Relaxed structures: F-43m GaN(110) on R-3m CaCN2(01-12)

4 cells of GaN(110) on 3 of CaCN2(01-12), with [1-10] along [20-2-1]; the film is strained by +3.6% and −0.1% in the plane and −0.5% along its normal. The learned potential PET-MAD placed the film on the substrate, for up to three pairs of terminations. DFT then relaxed up to 6 Å on each side of the interface, with the rest of the substrate held and the rest of the film rigid, and the same atoms of each slab alone.

The interface (21 C, 21 Ca, 48 Ga and 90 N atoms), relaxed in r2SCAN+rVV10:
180
Lattice="3.6669 5.3789 0 -7.3338 5.3789 0 0 0 51.2" pbc="T T F"
N -1.832 1.681 6.787
N -5.499 7.06 6.787
N -1.832 7.06 6.787
Ca -3.663 3.148 7.229
Ca 0.003 3.148 7.229
C -5.498 5.9 7.151
C -1.831 5.9 7.151
C 1.836 5.9 7.151
Ca -3.663 8.527 7.229
N -5.497 4.724 7.542
N -1.83 4.724 7.542
N 1.837 4.724 7.542
N -3.667 2.966 9.629
N 0 2.966 9.629
N -3.667 8.344 9.629
Ca -5.499 4.524 10.048
Ca -1.832 4.524 10.048
Ca 1.835 4.524 10.048
C 0 1.831 10.089
C -3.667 7.21 10.089
C 0 7.21 10.089
N 0.001 0.696 10.551
N -3.666 6.075 10.551
N 0.001 6.075 10.551
N -5.5 4.2 12.509
N -1.833 4.2 12.509
N 1.834 4.2 12.509
Ca 0 0.379 12.993
C -1.833 3.069 12.993
C 1.834 3.069 12.993
Ca -3.667 5.758 12.993
Ca 0 5.758 12.993
C -1.833 8.448 12.993
N -1.833 1.938 13.477
N -5.5 7.317 13.477
N -1.833 7.317 13.477
N 0 0.071 15.428
N -3.667 5.449 15.428
N 0 5.449 15.428
Ca -1.833 1.629 15.912
C -3.667 4.319 15.912
C 0 4.319 15.912
Ca -5.5 7.008 15.912
Ca -1.833 7.008 15.912
C -3.667 9.697 15.912
N -3.667 3.188 16.397
N 0 3.188 16.397
N -3.667 8.567 16.397
N -5.5 6.699 18.348
N -1.833 6.699 18.348
N 1.833 6.699 18.348
Ca -3.667 2.879 18.832
Ca 0 2.879 18.832
C -5.5 5.569 18.832
C -1.833 5.569 18.832
C 1.834 5.569 18.832
Ca -3.667 8.258 18.832
N -5.5 4.438 19.316
N -1.833 4.438 19.316
N 1.833 4.438 19.316
N -3.597 2.663 21.206
N -0.006 2.609 21.294
N -3.719 7.851 21.302
C 0.052 6.884 21.602
Ca -1.837 4.229 21.712
Ca 1.871 4.177 21.728
C 0.06 1.476 21.766
C -3.747 6.746 21.847
Ca -1.851 9.384 21.835
N 0.029 5.734 22.02
N 0.109 0.351 22.262
N -3.761 5.638 22.383
N -1.642 7.808 23.951
N 1.782 4.272 24.109
N -1.68 4.118 24.179
Ca -0.123 5.92 24.42
C 2.105 3.172 24.522
C -1.891 3.04 24.695
C -1.915 8.73 24.689
Ca -0.075 0.688 24.762
Ca -3.591 5.523 24.952
N -4.932 7.427 24.951
N -2.095 1.948 25.235
N -5.807 4.385 25.352
N -1.098 6.649 26.879
N 0.602 1.282 27.042
N -3.011 4.126 27
Ga -5.094 7.623 27.036
N 2.508 4.109 27.087
Ga 0.596 7.578 27.076
Ga -3.051 10.112 27.171
Ga -1.313 4.84 27.343
N -3.938 6.761 28.465
Ga -2.095 7.41 28.485
Ga -0.282 2.008 28.558
N -0.226 4.007 28.628
Ga -3.947 4.783 28.566
Ga 1.581 4.791 28.568
N 1.539 6.777 28.572
N -2.041 9.368 28.611
N -1.193 6.727 30.123
Ga -4.845 7.449 30.116
N 0.665 1.341 30.155
N -3.014 4.068 30.158
N 2.492 4.06 30.17
Ga -1.181 4.74 30.21
Ga 0.632 7.454 30.159
Ga -3.009 10.107 30.174
Ga -0.257 2.044 31.723
N -0.249 4.038 31.745
Ga 1.576 4.748 31.733
Ga -3.934 4.754 31.733
N -3.932 6.743 31.706
N 1.569 6.742 31.721
Ga -2.1 7.431 31.715
N -2.085 9.418 31.739
N 0.657 1.359 33.303
N -3.01 4.048 33.303
N 2.49 4.048 33.303
Ga -1.18 4.744 33.303
N -1.177 6.738 33.303
Ga -4.847 7.433 33.303
Ga 0.654 7.433 33.303
Ga -3.013 10.123 33.303
Ga -0.263 2.054 34.884
N -0.26 4.048 34.884
Ga -3.93 4.744 34.884
Ga 1.571 4.744 34.884
N -3.927 6.738 34.884
N 1.573 6.738 34.884
Ga -2.096 7.433 34.884
N -2.093 9.427 34.884
N 0.657 1.359 36.465
N -3.01 4.048 36.465
N 2.49 4.048 36.465
Ga -1.18 4.744 36.465
N -1.177 6.738 36.465
Ga -4.847 7.433 36.465
Ga 0.654 7.433 36.465
Ga -3.013 10.123 36.465
Ga -0.263 2.054 38.046
N -0.26 4.048 38.046
Ga -3.93 4.744 38.046
Ga 1.571 4.744 38.046
N -3.927 6.738 38.046
N 1.573 6.738 38.046
Ga -2.096 7.433 38.046
N -2.093 9.427 38.046
N 0.657 1.359 39.627
N -3.01 4.048 39.627
N 2.49 4.048 39.627
Ga -1.18 4.744 39.628
N -1.177 6.738 39.627
Ga -4.847 7.433 39.628
Ga 0.654 7.433 39.628
Ga -3.013 10.123 39.628
Ga -0.27 2.061 41.181
N -0.268 4.055 41.208
Ga -3.937 4.751 41.181
Ga 1.563 4.751 41.181
N -3.935 6.744 41.208
N 1.566 6.744 41.208
Ga -2.104 7.44 41.181
N -2.101 9.434 41.208
N 0.665 1.355 42.791
N -3.002 4.045 42.791
N 2.499 4.045 42.791
Ga -1.195 4.758 42.828
N -1.168 6.734 42.791
Ga -4.862 7.447 42.828
Ga 0.638 7.448 42.828
Ga -3.029 10.137 42.828
Ga -0.441 2.201 44.131
Ga -4.108 4.891 44.131
Ga 1.392 4.891 44.131
Ga -2.275 7.58 44.131
N -0.234 4.032 44.347
N -3.9 6.722 44.347
N 1.6 6.722 44.347
N -2.067 9.411 44.347

The strained slab of F-43m GaN(110) alone (48 Ga and 48 N atoms), relaxed in r2SCAN+rVV10:
96
Lattice="3.6669 5.3789 0 -7.3338 5.3789 0 0 0 30.72" pbc="T T F"
N 0.691 1.341 6.689
N -2.976 4.03 6.688
N 2.525 4.03 6.688
N -1.142 6.72 6.688
Ga -1.347 4.886 6.9
Ga -5.013 7.575 6.901
Ga 0.487 7.575 6.901
Ga -3.18 10.265 6.901
Ga -0.265 2.066 8.212
N -0.238 4.04 8.246
Ga -3.932 4.755 8.212
Ga 1.568 4.755 8.211
N -3.905 6.73 8.246
N 1.595 6.73 8.246
Ga -2.098 7.445 8.212
N -2.071 9.419 8.246
N 0.663 1.363 9.834
N -3.004 4.052 9.834
N 2.496 4.052 9.834
N -1.171 6.741 9.834
Ga -1.174 4.749 9.852
Ga -4.841 7.439 9.852
Ga 0.659 7.439 9.852
Ga -3.007 10.129 9.852
Ga -0.252 2.055 11.406
N -0.248 4.047 11.413
Ga -3.919 4.745 11.406
Ga 1.582 4.745 11.406
N -3.915 6.736 11.413
N 1.585 6.736 11.413
Ga -2.085 7.434 11.406
N -2.081 9.425 11.413
N 0.665 1.36 12.986
N -3.002 4.05 12.986
N 2.499 4.05 12.986
Ga -1.171 4.745 12.986
N -1.168 6.739 12.986
Ga -4.838 7.435 12.986
Ga 0.663 7.435 12.986
Ga -3.004 10.124 12.986
Ga -0.254 2.056 14.567
N -0.251 4.05 14.567
Ga -3.921 4.745 14.567
Ga 1.579 4.745 14.567
N -3.918 6.739 14.567
N 1.582 6.739 14.567
Ga -2.088 7.435 14.567
N -2.085 9.428 14.567
N 0.665 1.36 16.148
N -3.002 4.05 16.148
N 2.499 4.05 16.148
Ga -1.171 4.745 16.148
N -1.168 6.739 16.148
Ga -4.838 7.435 16.148
Ga 0.663 7.435 16.148
Ga -3.004 10.124 16.148
Ga -0.254 2.056 17.73
N -0.251 4.05 17.73
Ga -3.921 4.745 17.73
Ga 1.579 4.745 17.73
N -3.918 6.739 17.73
N 1.582 6.739 17.73
Ga -2.088 7.435 17.73
N -2.085 9.428 17.73
N 0.665 1.36 19.311
N -3.002 4.05 19.311
N 2.499 4.05 19.311
Ga -1.171 4.745 19.311
N -1.168 6.739 19.311
Ga -4.838 7.435 19.311
Ga 0.663 7.435 19.311
Ga -3.004 10.124 19.311
Ga -0.262 2.062 20.865
N -0.259 4.056 20.891
Ga -3.929 4.752 20.865
Ga 1.572 4.752 20.865
N -3.926 6.745 20.891
N 1.574 6.746 20.891
Ga -2.095 7.441 20.865
N -2.093 9.435 20.891
N 0.674 1.357 22.475
N -2.993 4.046 22.475
N 2.507 4.046 22.475
Ga -1.187 4.759 22.512
N -1.159 6.736 22.475
Ga -4.853 7.449 22.512
Ga 0.647 7.449 22.512
Ga -3.02 10.138 22.512
Ga -0.433 2.202 23.814
Ga -4.099 4.892 23.814
Ga 1.401 4.892 23.814
Ga -2.266 7.581 23.814
N -0.225 4.034 24.031
N -3.892 6.723 24.031
N 1.609 6.723 24.031
N -2.058 9.412 24.031
